Relaxed structures from a DFT study of the etch step (*N)SiF3 + COF2(g) → *N(COF) + SiF4(g) (COF2 breaking the last Si-N back bond; once the site has reacted with 2 HF) on amorphous Si3N4 with 4.3 F and 4.3 NH per nm²

They can include metastable forms, forms that only their symmetry keeps from distorting, and reference structures, such as a clean host or a free molecule. Many lattices were held, and may come from another functional. Learned potentials proposed many of the starting structures, and made any amorphous part.

A slab (7 F, 20 H, 41 N and 31 Si atoms), relaxed in r2SCAN+rVV10 with the first 39 atoms held:
99
Lattice="10.7284 0 0 0.5929 10.8538 0 0 0 22.5" pbc="T T F"
H 2.188 4.547 6
H 5.754 2.33 6.18
H 10.494 4.261 6.169
H 3.997 7.335 6.398
H 6.981 8.052 6.418
H 3.483 2.948 6.589
H 6.258 10.457 6.727
H 5.228 4.859 6.786
Si 1.007 4.577 6.898
H 1.956 8.568 7.009
H 10.335 1.802 7.179
N 3.734 6.919 7.282
Si 5.192 1.868 7.478
N 3.711 2.662 7.536
N 8.811 6.255 7.483
H 2.967 10.382 7.474
N 5.474 0.144 7.553
H 8.732 0.884 7.606
H 11.187 8.916 7.608
N 0.959 6.191 7.706
Si 7.428 7.49 7.714
N 8.138 0.096 7.828
Si 4.791 5.75 7.882
Si 2.231 7.385 7.867
N 10.335 8.554 8.019
N 1.193 3.546 8.275
Si 10.277 6.88 8.401
N 3.258 10.443 8.433
Si 10.619 2.415 8.501
N 6.178 6.616 8.522
Si 6.697 0.455 8.707
N 6.376 2.136 8.839
Si 2.889 3.427 8.774
Si 9.291 9.658 8.783
Si 8.696 4.95 8.914
N 7.897 8.588 8.904
N 9.094 3.269 8.985
N 3.942 4.813 9.137
N 2.371 7.853 9.543
N 0.531 1.143 9.594
Si 3.491 9.259 9.639
Si 2.248 0.786 9.655
Si 7.465 3.05 9.803
N 9.792 5.972 9.787
N 7.272 4.747 9.86
N 3.045 2.276 10.026
N 4.994 8.63 9.999
Si 6.658 8.915 10.05
Si 6.445 6.199 10.2
N 9.667 10.43 10.317
N 7.119 10.537 10.352
Si 3.947 5.076 10.826
Si 10.491 0.281 10.924
N 3.42 10.549 10.863
N 7.117 7.556 11.047
Si 1.974 7.057 11.091
N 5.041 6.269 11.229
N 2.308 5.336 11.273
N 7.684 2.535 11.423
Si 10.031 5.796 11.447
Si 8.441 10.317 11.536
Si 3.669 2.452 11.628
N 4.713 3.771 11.583
Si 4.714 7.909 11.594
N 11.114 7.105 11.716
N 10.484 4.138 11.787
N 0.997 9.794 11.775
N 3.062 7.957 12.119
N 4.744 1.253 12.216
N 10.116 1.385 12.183
Si 9.298 2.864 12.195
Si 1.405 4.249 12.32
Si 4.486 10.628 12.25
N 8.983 8.869 12.432
Si 6.438 1.757 12.483
H 5.061 4.069 12.491
N 8.736 6.035 12.542
Si 7.94 7.517 12.514
Si 10.672 8.596 12.489
N 5.436 9.201 12.5
N 2.285 2.796 12.606
N 7.302 0.36 12.875
Si 2.208 9.28 12.901
H 10.635 1.199 13.036
H 8.722 5.449 13.368
H 5.628 9.056 13.487
N 3.291 10.456 13.542
H 2.484 2.75 13.604
F 6.284 2.741 13.729
F 8.923 3.192 13.715
H 7.607 0.095 13.799
F 1.345 4.93 13.774
F 7.049 7.532 13.844
N 0.938 8.696 13.927
H 1.052 7.919 14.565
Si 2.37 0.372 14.987
F 0.934 1.037 15.01
F 3.397 1.552 15.214
F 3.041 10.281 16.239

A slab (7 F, 20 H, 41 N and 31 Si atoms), relaxed in r2SCAN+rVV10 with the first 39 atoms held:
99
Lattice="10.7284 0 0 0.5929 10.8538 0 0 0 25" pbc="T T F"
H 2.188 4.547 6
H 5.754 2.33 6.18
H 10.494 4.261 6.169
H 3.997 7.335 6.398
H 6.981 8.052 6.418
H 3.483 2.948 6.589
H 6.258 10.457 6.727
H 5.228 4.859 6.786
Si 1.007 4.577 6.898
H 1.956 8.568 7.009
H 10.335 1.802 7.179
N 3.734 6.919 7.282
Si 5.192 1.868 7.478
N 3.711 2.662 7.536
N 8.811 6.255 7.483
H 2.967 10.382 7.474
N 5.474 0.144 7.553
H 8.732 0.884 7.606
H 11.187 8.916 7.608
N 0.959 6.191 7.706
Si 7.428 7.49 7.714
N 8.138 0.096 7.828
Si 4.791 5.75 7.882
Si 2.231 7.385 7.867
N 10.335 8.554 8.019
N 1.193 3.546 8.275
Si 10.277 6.88 8.401
N 3.258 10.443 8.433
Si 10.619 2.415 8.501
N 6.178 6.616 8.522
Si 6.697 0.455 8.707
N 6.376 2.136 8.839
Si 2.889 3.427 8.774
Si 9.291 9.658 8.783
Si 8.696 4.95 8.914
N 7.897 8.588 8.904
N 9.094 3.269 8.985
N 3.942 4.813 9.137
N 2.371 7.853 9.543
N 0.53 1.142 9.593
Si 3.491 9.259 9.639
Si 2.247 0.786 9.654
Si 7.465 3.051 9.803
N 9.793 5.972 9.787
N 7.271 4.747 9.858
N 3.043 2.276 10.025
N 4.994 8.63 10
Si 6.659 8.915 10.05
Si 6.445 6.199 10.201
N 9.668 10.428 10.317
N 7.119 10.537 10.352
Si 3.946 5.076 10.826
Si 10.49 0.28 10.924
N 3.419 10.549 10.863
N 7.118 7.556 11.048
Si 1.974 7.057 11.091
N 5.041 6.269 11.23
N 2.307 5.336 11.271
N 7.684 2.537 11.424
Si 10.031 5.796 11.447
Si 8.442 10.316 11.536
Si 3.67 2.451 11.626
N 4.712 3.771 11.582
Si 4.714 7.909 11.595
N 11.115 7.106 11.717
N 10.484 4.139 11.789
N 0.996 9.795 11.777
N 3.061 7.957 12.118
N 4.744 1.253 12.213
N 10.115 1.386 12.182
Si 9.297 2.865 12.195
Si 4.486 10.628 12.249
Si 1.405 4.249 12.32
N 8.983 8.869 12.434
Si 6.438 1.757 12.481
H 5.061 4.068 12.49
N 8.737 6.035 12.543
Si 7.94 7.517 12.515
Si 10.673 8.596 12.491
N 5.436 9.201 12.5
N 2.285 2.796 12.605
N 7.301 0.359 12.874
Si 2.208 9.281 12.901
H 10.638 1.203 13.033
H 8.721 5.448 13.368
H 5.628 9.058 13.487
N 3.292 10.456 13.543
H 2.483 2.749 13.603
F 6.283 2.739 13.729
F 8.921 3.192 13.715
H 7.619 0.105 13.796
F 1.348 4.929 13.775
F 7.047 7.53 13.844
N 0.939 8.697 13.928
H 1.053 7.922 14.569
Si 2.368 0.373 14.986
F 0.941 1.058 14.994
F 3.407 1.538 15.229
F 3.013 10.28 16.238

A slab (1 C, 9 F, 20 H, 41 N, 1 O and 31 Si atoms), relaxed in r2SCAN+rVV10 with the first 39 atoms held:
103
Lattice="10.7284 0 0 0.5929 10.8538 0 0 0 25" pbc="T T F"
H 2.188 4.547 6
H 5.754 2.33 6.18
H 10.494 4.261 6.169
H 3.997 7.335 6.398
H 6.981 8.052 6.418
H 3.483 2.948 6.589
H 6.258 10.457 6.727
H 5.228 4.859 6.786
Si 1.007 4.577 6.898
H 1.956 8.568 7.009
H 10.335 1.802 7.179
N 3.734 6.919 7.282
Si 5.192 1.868 7.478
N 3.711 2.662 7.536
N 8.811 6.255 7.483
H 2.967 10.382 7.474
N 5.474 0.144 7.553
H 8.732 0.884 7.606
H 11.187 8.916 7.608
N 0.959 6.191 7.706
Si 7.428 7.49 7.714
N 8.138 0.096 7.828
Si 4.791 5.75 7.882
Si 2.231 7.385 7.867
N 10.335 8.554 8.019
N 1.193 3.546 8.275
Si 10.277 6.88 8.401
N 3.258 10.443 8.433
Si 10.619 2.415 8.501
N 6.178 6.616 8.522
Si 6.697 0.455 8.707
N 6.376 2.136 8.839
Si 2.889 3.427 8.774
Si 9.291 9.658 8.783
Si 8.696 4.95 8.914
N 7.897 8.588 8.904
N 9.094 3.269 8.985
N 3.942 4.813 9.137
N 2.371 7.853 9.543
N 0.529 1.141 9.594
Si 3.492 9.258 9.64
Si 2.246 0.786 9.654
Si 7.465 3.051 9.803
N 9.793 5.972 9.787
N 7.272 4.748 9.859
N 3.042 2.276 10.024
N 4.995 8.63 10
Si 6.659 8.916 10.051
Si 6.446 6.201 10.201
N 9.671 10.422 10.32
N 7.121 10.538 10.353
Si 3.947 5.079 10.826
Si 10.492 0.279 10.928
N 3.418 10.55 10.862
N 7.122 7.557 11.049
Si 1.973 7.059 11.089
N 5.043 6.271 11.231
N 2.307 5.338 11.271
N 7.683 2.537 11.424
Si 10.031 5.798 11.447
Si 8.443 10.314 11.538
Si 3.67 2.453 11.624
N 4.714 3.771 11.578
Si 4.711 7.91 11.598
N 11.113 7.108 11.716
N 10.484 4.141 11.788
N 0.996 9.8 11.794
N 3.06 7.962 12.11
N 4.744 1.254 12.213
N 10.115 1.389 12.181
Si 9.297 2.867 12.194
Si 4.488 10.628 12.245
Si 1.406 4.252 12.319
N 8.983 8.87 12.444
Si 6.438 1.757 12.482
H 5.069 4.065 12.484
N 8.737 6.036 12.545
Si 7.94 7.518 12.518
Si 10.675 8.594 12.5
N 5.438 9.204 12.496
N 2.287 2.799 12.606
N 7.303 0.361 12.875
Si 2.213 9.272 12.91
H 10.632 1.203 13.035
H 8.717 5.442 13.365
H 5.61 9.058 13.485
N 3.294 10.459 13.544
H 2.501 2.771 13.602
F 6.283 2.739 13.731
F 8.922 3.195 13.715
H 7.608 0.096 13.799
F 1.347 4.93 13.774
F 7.046 7.525 13.849
N 0.947 8.681 13.937
H 1.079 7.885 14.551
Si 2.366 0.398 14.969
F 0.924 1.045 15.001
F 3.386 1.58 15.203
O 4.123 7.671 15.174
F 5.63 9.16 15.841
C 4.736 8.203 16.025
F 3.047 10.324 16.245
F 4.669 7.957 17.308

A slab (1 C, 9 F, 20 H, 41 N, 1 O and 31 Si atoms), relaxed in r2SCAN+rVV10 with the first 39 atoms held:
103
Lattice="10.7284 0 0 0.5929 10.8538 0 0 0 25" pbc="T T F"
H 2.188 4.547 6
H 5.754 2.33 6.18
H 10.494 4.261 6.169
H 3.997 7.335 6.398
H 6.981 8.052 6.418
H 3.483 2.948 6.589
H 6.258 10.457 6.727
H 5.228 4.859 6.786
Si 1.007 4.577 6.898
H 1.956 8.568 7.009
H 10.335 1.802 7.179
N 3.734 6.919 7.282
Si 5.192 1.868 7.478
N 3.711 2.662 7.536
N 8.811 6.255 7.483
H 2.967 10.382 7.474
N 5.474 0.144 7.553
H 8.732 0.884 7.606
H 11.187 8.916 7.608
N 0.959 6.191 7.706
Si 7.428 7.49 7.714
N 8.138 0.096 7.828
Si 4.791 5.75 7.882
Si 2.231 7.385 7.867
N 10.335 8.554 8.019
N 1.193 3.546 8.275
Si 10.277 6.88 8.401
N 3.258 10.443 8.433
Si 10.619 2.415 8.501
N 6.178 6.616 8.522
Si 6.697 0.455 8.707
N 6.376 2.136 8.839
Si 2.889 3.427 8.774
Si 9.291 9.658 8.783
Si 8.696 4.95 8.914
N 7.897 8.588 8.904
N 9.094 3.269 8.985
N 3.942 4.813 9.137
N 2.371 7.853 9.543
Si 2.262 0.794 9.649
N 0.54 1.16 9.605
Si 3.484 9.259 9.642
Si 7.465 3.051 9.802
N 9.791 5.97 9.786
N 7.268 4.746 9.855
N 3.089 2.259 9.998
N 4.989 8.64 10.011
Si 6.656 8.908 10.045
Si 6.438 6.196 10.2
N 9.669 10.443 10.315
N 7.116 10.53 10.344
Si 3.93 5.087 10.828
Si 10.499 0.294 10.921
N 3.412 10.553 10.87
N 7.116 7.55 11.042
Si 1.967 7.069 11.103
N 5.029 6.279 11.225
N 2.299 5.349 11.286
N 7.686 2.552 11.427
Si 10.025 5.799 11.448
Si 8.435 10.325 11.522
Si 3.659 2.451 11.629
N 4.664 3.793 11.62
Si 4.702 7.915 11.604
N 11.101 7.116 11.709
N 10.479 4.145 11.797
N 0.979 9.798 11.77
N 3.05 7.984 12.132
N 4.773 1.261 12.17
N 10.193 1.418 12.189
Si 9.313 2.875 12.19
Si 4.533 10.638 12.209
Si 1.406 4.265 12.35
N 8.961 8.878 12.427
Si 6.45 1.781 12.487
H 4.977 4.085 12.542
N 8.73 6.039 12.545
Si 7.928 7.518 12.512
Si 10.652 8.598 12.488
N 5.452 9.202 12.506
N 2.277 2.814 12.584
N 7.37 0.411 12.866
Si 2.176 9.311 12.914
H 10.064 0.928 13.071
H 1.763 2.094 13.079
H 8.734 5.47 13.383
H 5.635 9.069 13.496
N 3.306 10.502 13.503
F 6.272 2.756 13.733
F 8.928 3.146 13.724
F 1.295 4.998 13.771
F 7.036 7.53 13.842
H 8.037 10.838 13.778
N 0.906 8.726 13.922
H 1.005 8.015 14.635
C 3.489 10.759 14.824
F 4.13 0.483 15.013
F 0.666 2.209 15.185
F 9.382 0.673 15.311
O 2.776 10.568 15.758
Si 10.243 1.704 16.123
F 9.354 2.911 16.552
F 0.085 1.027 17.401

A slab (1 C, 9 F, 20 H, 41 N, 1 O and 31 Si atoms), relaxed in r2SCAN+rVV10 with the first 39 atoms held:
103
Lattice="10.7284 0 0 0.5929 10.8538 0 0 0 25" pbc="T T F"
H 2.188 4.547 6
H 5.754 2.33 6.18
H 10.494 4.261 6.169
H 3.997 7.335 6.398
H 6.981 8.052 6.418
H 3.483 2.948 6.589
H 6.258 10.457 6.727
H 5.228 4.859 6.786
Si 1.007 4.577 6.898
H 1.956 8.568 7.009
H 10.335 1.802 7.179
N 3.734 6.919 7.282
Si 5.192 1.868 7.478
N 3.711 2.662 7.536
N 8.811 6.255 7.483
H 2.967 10.382 7.474
N 5.474 0.144 7.553
H 8.732 0.884 7.606
H 11.187 8.916 7.608
N 0.959 6.191 7.706
Si 7.428 7.49 7.714
N 8.138 0.096 7.828
Si 4.791 5.75 7.882
Si 2.231 7.385 7.867
N 10.335 8.554 8.019
N 1.193 3.546 8.275
Si 10.277 6.88 8.401
N 3.258 10.443 8.433
Si 10.619 2.415 8.501
N 6.178 6.616 8.522
Si 6.697 0.455 8.707
N 6.376 2.136 8.839
Si 2.889 3.427 8.774
Si 9.291 9.658 8.783
Si 8.696 4.95 8.914
N 7.897 8.588 8.904
N 9.094 3.269 8.985
N 3.942 4.813 9.137
N 2.371 7.853 9.543
N 0.534 1.153 9.601
Si 3.489 9.259 9.639
Si 2.254 0.792 9.652
Si 7.463 3.051 9.805
N 9.792 5.973 9.787
N 7.272 4.747 9.86
N 3.066 2.27 10.017
N 4.992 8.636 10.007
Si 6.658 8.911 10.05
Si 6.441 6.197 10.199
N 9.674 10.436 10.317
N 7.118 10.535 10.346
Si 3.945 5.073 10.828
Si 10.501 0.289 10.927
N 3.413 10.55 10.864
N 7.12 7.551 11.044
Si 1.972 7.062 11.097
N 5.033 6.273 11.215
N 2.304 5.337 11.279
N 7.682 2.541 11.429
Si 10.024 5.803 11.449
Si 8.441 10.331 11.526
Si 3.668 2.451 11.634
N 4.707 3.771 11.594
Si 4.706 7.904 11.6
N 11.109 7.112 11.717
N 10.475 4.147 11.792
N 0.99 9.803 11.788
N 3.053 7.97 12.125
N 4.744 1.251 12.228
N 10.164 1.412 12.18
Si 9.303 2.87 12.198
Si 4.496 10.62 12.229
Si 1.401 4.248 12.319
N 8.97 8.88 12.431
Si 6.44 1.775 12.494
H 4.99 4.089 12.521
Si 7.932 7.522 12.514
Si 10.662 8.601 12.491
N 5.452 9.197 12.495
N 2.275 2.805 12.583
N 8.736 6.045 12.55
N 7.36 0.408 12.876
Si 2.199 9.298 12.92
H 10.287 1.009 13.102
H 8.712 5.453 13.371
H 2.192 2.442 13.526
H 5.63 9.056 13.486
N 3.309 10.457 13.542
F 6.268 2.751 13.743
F 8.928 3.172 13.724
F 1.319 4.94 13.779
H 7.945 10.783 13.766
F 7.048 7.542 13.85
N 0.919 8.714 13.934
O 4.332 5.505 14.169
H 1.026 7.96 14.601
Si 2.965 0.055 15.129
C 3.595 5.425 15.084
F 4.513 0.145 15.43
F 2.374 1.49 15.44
F 2.964 6.433 15.647
F 3.29 4.332 15.738
F 2.922 9.917 16.168

A slab (1 C, 9 F, 20 H, 41 N, 1 O and 31 Si atoms), relaxed in r2SCAN+rVV10 with the first 39 atoms held:
103
Lattice="10.7284 0 0 0.5929 10.8538 0 0 0 25" pbc="T T F"
H 2.188 4.547 6
H 5.754 2.33 6.18
H 10.494 4.261 6.169
H 3.997 7.335 6.398
H 6.981 8.052 6.418
H 3.483 2.948 6.589
H 6.258 10.457 6.727
H 5.228 4.859 6.786
Si 1.007 4.577 6.898
H 1.956 8.568 7.009
H 10.335 1.802 7.179
N 3.734 6.919 7.282
Si 5.192 1.868 7.478
N 3.711 2.662 7.536
N 8.811 6.255 7.483
H 2.967 10.382 7.474
N 5.474 0.144 7.553
H 8.732 0.884 7.606
H 11.187 8.916 7.608
N 0.959 6.191 7.706
Si 7.428 7.49 7.714
N 8.138 0.096 7.828
Si 4.791 5.75 7.882
Si 2.231 7.385 7.867
N 10.335 8.554 8.019
N 1.193 3.546 8.275
Si 10.277 6.88 8.401
N 3.258 10.443 8.433
Si 10.619 2.415 8.501
N 6.178 6.616 8.522
Si 6.697 0.455 8.707
N 6.376 2.136 8.839
Si 2.889 3.427 8.774
Si 9.291 9.658 8.783
Si 8.696 4.95 8.914
N 7.897 8.588 8.904
N 9.094 3.269 8.985
N 3.942 4.813 9.137
N 2.371 7.853 9.543
N 0.529 1.141 9.594
Si 3.492 9.259 9.64
Si 2.247 0.786 9.654
Si 7.465 3.051 9.803
N 9.793 5.972 9.787
N 7.272 4.747 9.859
N 3.042 2.276 10.025
N 4.995 8.63 10
Si 6.659 8.915 10.051
Si 6.446 6.2 10.201
N 9.671 10.423 10.32
N 7.121 10.538 10.352
Si 3.946 5.079 10.826
Si 10.492 0.279 10.928
N 3.419 10.55 10.862
N 7.122 7.556 11.049
Si 1.972 7.059 11.09
N 5.042 6.27 11.231
N 2.306 5.338 11.271
N 7.684 2.537 11.424
Si 10.03 5.798 11.447
Si 8.443 10.315 11.537
Si 3.669 2.453 11.625
N 4.711 3.772 11.582
Si 4.711 7.909 11.597
N 11.113 7.108 11.716
N 10.483 4.141 11.788
N 0.997 9.799 11.792
N 3.06 7.96 12.111
N 4.744 1.255 12.213
N 10.116 1.389 12.181
Si 9.297 2.866 12.194
Si 4.489 10.628 12.245
Si 1.404 4.251 12.319
N 8.984 8.871 12.443
Si 6.438 1.758 12.481
H 5.059 4.07 12.49
N 8.736 6.036 12.545
Si 7.94 7.519 12.518
Si 10.675 8.595 12.499
N 5.438 9.203 12.496
N 2.286 2.798 12.607
N 7.306 0.364 12.874
Si 2.213 9.273 12.909
H 10.629 1.2 13.036
H 8.72 5.444 13.366
H 5.599 9.053 13.487
N 3.295 10.458 13.543
H 2.497 2.769 13.603
F 6.282 2.74 13.73
F 8.922 3.195 13.715
H 7.585 0.08 13.8
F 1.344 4.93 13.775
F 7.05 7.528 13.852
N 0.946 8.684 13.936
H 1.076 7.892 14.555
Si 2.369 0.391 14.972
F 0.931 1.046 15.002
F 3.395 1.569 15.212
O 4.255 7.696 15.242
F 5.686 9.287 15.837
C 4.856 8.282 16.066
F 3.042 10.313 16.244
F 4.84 8.059 17.355

A slab (1 C, 9 F, 20 H, 41 N, 1 O and 31 Si atoms), relaxed in r2SCAN+rVV10 with the first 39 atoms held:
103
Lattice="10.7284 0 0 0.5929 10.8538 0 0 0 25" pbc="T T F"
H 2.188 4.547 6
H 5.754 2.33 6.18
H 10.494 4.261 6.169
H 3.997 7.335 6.398
H 6.981 8.052 6.418
H 3.483 2.948 6.589
H 6.258 10.457 6.727
H 5.228 4.859 6.786
Si 1.007 4.577 6.898
H 1.956 8.568 7.009
H 10.335 1.802 7.179
N 3.734 6.919 7.282
Si 5.192 1.868 7.478
N 3.711 2.662 7.536
N 8.811 6.255 7.483
H 2.967 10.382 7.474
N 5.474 0.144 7.553
H 8.732 0.884 7.606
H 11.187 8.916 7.608
N 0.959 6.191 7.706
Si 7.428 7.49 7.714
N 8.138 0.096 7.828
Si 4.791 5.75 7.882
Si 2.231 7.385 7.867
N 10.335 8.554 8.019
N 1.193 3.546 8.275
Si 10.277 6.88 8.401
N 3.258 10.443 8.433
Si 10.619 2.415 8.501
N 6.178 6.616 8.522
Si 6.697 0.455 8.707
N 6.376 2.136 8.839
Si 2.889 3.427 8.774
Si 9.291 9.658 8.783
Si 8.696 4.95 8.914
N 7.897 8.588 8.904
N 9.094 3.269 8.985
N 3.942 4.813 9.137
N 2.371 7.853 9.543
Si 2.264 0.791 9.645
N 0.541 1.162 9.609
Si 3.483 9.261 9.643
Si 7.466 3.049 9.802
N 9.791 5.973 9.787
N 7.269 4.746 9.859
N 3.099 2.251 9.992
N 4.988 8.637 10.006
Si 6.653 8.912 10.043
Si 6.437 6.197 10.201
N 9.666 10.448 10.319
N 7.112 10.532 10.342
Si 3.92 5.089 10.829
Si 10.498 0.294 10.925
N 3.409 10.553 10.865
N 7.107 7.556 11.046
Si 1.96 7.075 11.098
N 5.029 6.273 11.227
N 2.287 5.358 11.27
N 7.682 2.544 11.426
Si 10.021 5.806 11.45
Si 8.429 10.337 11.524
Si 3.634 2.442 11.635
Si 4.703 7.914 11.599
N 4.618 3.794 11.654
N 11.095 7.125 11.714
N 10.47 4.154 11.804
N 0.977 9.804 11.782
N 3.049 7.977 12.125
N 4.745 1.255 12.206
N 10.205 1.43 12.195
Si 9.302 2.881 12.2
Si 4.488 10.632 12.246
Si 1.402 4.273 12.338
N 8.957 8.885 12.432
Si 6.436 1.778 12.491
N 2.212 2.782 12.549
N 8.728 6.049 12.547
Si 7.926 7.525 12.512
Si 10.652 8.607 12.496
N 5.436 9.202 12.512
H 4.955 4.082 12.568
H 1.519 2.04 12.67
N 7.378 0.425 12.875
Si 2.193 9.306 12.913
H 10.097 0.954 13.088
H 8.701 5.446 13.359
H 5.568 9.058 13.509
N 3.283 10.487 13.532
F 6.258 2.777 13.719
F 8.909 3.167 13.722
F 1.338 5.013 13.758
H 7.909 10.779 13.754
F 7.037 7.521 13.853
N 0.916 8.722 13.932
H 1.025 7.966 14.597
Si 2.513 0.347 15.04
F 1.233 1.262 15.131
F 3.777 1.219 15.381
O 7.37 9.939 15.601
F 5.482 8.811 15.895
C 6.73 9.134 16.171
F 2.953 10.132 16.188
F 7.119 8.416 17.193

A slab (1 C, 9 F, 20 H, 41 N, 1 O and 31 Si atoms), relaxed in r2SCAN+rVV10 with the first 39 atoms held:
103
Lattice="10.7284 0 0 0.5929 10.8538 0 0 0 25" pbc="T T F"
H 2.188 4.547 6
H 5.754 2.33 6.18
H 10.494 4.261 6.169
H 3.997 7.335 6.398
H 6.981 8.052 6.418
H 3.483 2.948 6.589
H 6.258 10.457 6.727
H 5.228 4.859 6.786
Si 1.007 4.577 6.898
H 1.956 8.568 7.009
H 10.335 1.802 7.179
N 3.734 6.919 7.282
Si 5.192 1.868 7.478
N 3.711 2.662 7.536
N 8.811 6.255 7.483
H 2.967 10.382 7.474
N 5.474 0.144 7.553
H 8.732 0.884 7.606
H 11.187 8.916 7.608
N 0.959 6.191 7.706
Si 7.428 7.49 7.714
N 8.138 0.096 7.828
Si 4.791 5.75 7.882
Si 2.231 7.385 7.867
N 10.335 8.554 8.019
N 1.193 3.546 8.275
Si 10.277 6.88 8.401
N 3.258 10.443 8.433
Si 10.619 2.415 8.501
N 6.178 6.616 8.522
Si 6.697 0.455 8.707
N 6.376 2.136 8.839
Si 2.889 3.427 8.774
Si 9.291 9.658 8.783
Si 8.696 4.95 8.914
N 7.897 8.588 8.904
N 9.094 3.269 8.985
N 3.942 4.813 9.137
N 2.371 7.853 9.543
N 0.533 1.141 9.588
Si 3.491 9.257 9.635
Si 2.25 0.789 9.651
Si 7.465 3.05 9.803
N 9.792 5.974 9.787
N 7.272 4.745 9.86
N 3.051 2.274 10.023
N 4.993 8.631 9.997
Si 6.658 8.914 10.051
Si 6.444 6.197 10.199
N 9.665 10.434 10.319
N 7.116 10.538 10.348
Si 3.944 5.075 10.829
Si 10.489 0.285 10.918
N 3.417 10.548 10.859
N 7.12 7.552 11.045
Si 1.974 7.063 11.097
N 5.036 6.273 11.219
N 2.305 5.34 11.28
N 7.684 2.532 11.424
Si 10.03 5.802 11.448
Si 8.436 10.326 11.536
Si 3.656 2.455 11.636
N 4.699 3.774 11.601
Si 4.712 7.908 11.593
N 11.111 7.116 11.714
N 10.479 4.145 11.787
N 1.001 9.805 11.774
N 3.059 7.963 12.134
N 4.737 1.258 12.226
N 10.116 1.394 12.176
Si 9.293 2.87 12.193
Si 4.498 10.623 12.224
Si 1.399 4.252 12.323
N 8.977 8.877 12.432
Si 6.433 1.769 12.491
H 4.994 4.088 12.524
N 8.739 6.042 12.547
Si 7.939 7.52 12.513
Si 10.669 8.607 12.486
N 5.455 9.203 12.48
N 2.256 2.786 12.592
N 7.31 0.378 12.874
Si 2.204 9.306 12.915
H 10.739 1.262 12.967
H 8.718 5.449 13.367
H 5.672 9.076 13.464
N 3.311 10.464 13.537
H 2.351 2.607 13.59
F 6.276 2.747 13.74
F 8.924 3.202 13.714
H 7.482 0.018 13.801
F 1.316 4.934 13.777
F 7.049 7.539 13.844
N 0.926 8.719 13.926
O 4.294 5.475 14.288
H 1.015 7.976 14.608
C 3.862 6.348 14.944
F 4.371 7.566 15.039
Si 3.014 0.037 15.124
F 2.643 1.547 15.413
F 5.149 10.755 15.444
F 2.811 6.299 15.724
F 2.818 10.017 16.163

A slab (1 C, 5 F, 20 H, 41 N, 1 O and 30 Si atoms), relaxed in r2SCAN+rVV10 with the first 39 atoms held:
98
Lattice="10.7284 0 0 0.5929 10.8538 0 0 0 25" pbc="T T F"
H 2.188 4.547 6
H 5.754 2.33 6.18
H 10.494 4.261 6.169
H 3.997 7.335 6.398
H 6.981 8.052 6.418
H 3.483 2.948 6.589
H 6.258 10.457 6.727
H 5.228 4.859 6.786
Si 1.007 4.577 6.898
H 1.956 8.568 7.009
H 10.335 1.802 7.179
N 3.734 6.919 7.282
Si 5.192 1.868 7.478
N 3.711 2.662 7.536
N 8.811 6.255 7.483
H 2.967 10.382 7.474
N 5.474 0.144 7.553
H 8.732 0.884 7.606
H 11.187 8.916 7.608
N 0.959 6.191 7.706
Si 7.428 7.49 7.714
N 8.138 0.096 7.828
Si 4.791 5.75 7.882
Si 2.231 7.385 7.867
N 10.335 8.554 8.019
N 1.193 3.546 8.275
Si 10.277 6.88 8.401
N 3.258 10.443 8.433
Si 10.619 2.415 8.501
N 6.178 6.616 8.522
Si 6.697 0.455 8.707
N 6.376 2.136 8.839
Si 2.889 3.427 8.774
Si 9.291 9.658 8.783
Si 8.696 4.95 8.914
N 7.897 8.588 8.904
N 9.094 3.269 8.985
N 3.942 4.813 9.137
N 2.371 7.853 9.543
N 0.53 1.139 9.592
Si 3.489 9.258 9.638
Si 2.248 0.789 9.652
Si 7.467 3.05 9.801
N 9.793 5.969 9.785
N 7.27 4.746 9.858
N 3.045 2.276 10.02
N 4.992 8.634 10.006
Si 6.659 8.911 10.049
Si 6.443 6.198 10.201
N 9.669 10.424 10.321
N 7.12 10.533 10.35
Si 3.943 5.08 10.827
Si 10.49 0.277 10.924
N 3.415 10.549 10.862
N 7.117 7.553 11.046
Si 1.974 7.061 11.096
N 5.036 6.274 11.229
N 2.308 5.339 11.28
N 7.695 2.535 11.419
Si 10.036 5.793 11.445
Si 8.438 10.313 11.538
Si 3.669 2.456 11.623
N 4.707 3.778 11.586
Si 4.709 7.912 11.601
N 11.11 7.111 11.702
N 10.492 4.139 11.79
N 0.996 9.801 11.794
N 3.058 7.968 12.131
N 4.765 1.259 12.17
N 10.112 1.386 12.183
Si 9.3 2.87 12.192
Si 4.518 10.64 12.21
Si 1.413 4.244 12.332
N 8.976 8.867 12.433
Si 6.445 1.764 12.477
H 5.043 4.071 12.501
N 8.741 6.033 12.542
Si 7.938 7.511 12.514
Si 10.664 8.591 12.487
N 5.436 9.205 12.502
N 2.281 2.782 12.601
N 7.297 0.36 12.872
Si 2.188 9.275 12.936
H 10.728 1.254 12.979
H 8.724 5.445 13.366
H 5.644 9.077 13.487
N 3.307 10.477 13.52
H 2.46 2.64 13.597
F 6.286 2.751 13.716
F 8.926 3.201 13.711
H 7.61 0.105 13.797
F 1.346 4.93 13.781
F 7.036 7.522 13.836
N 0.914 8.674 13.927
H 1.014 7.918 14.592
C 2.685 0.319 14.678
O 3.335 1.279 14.989
F 2.362 10.678 15.548
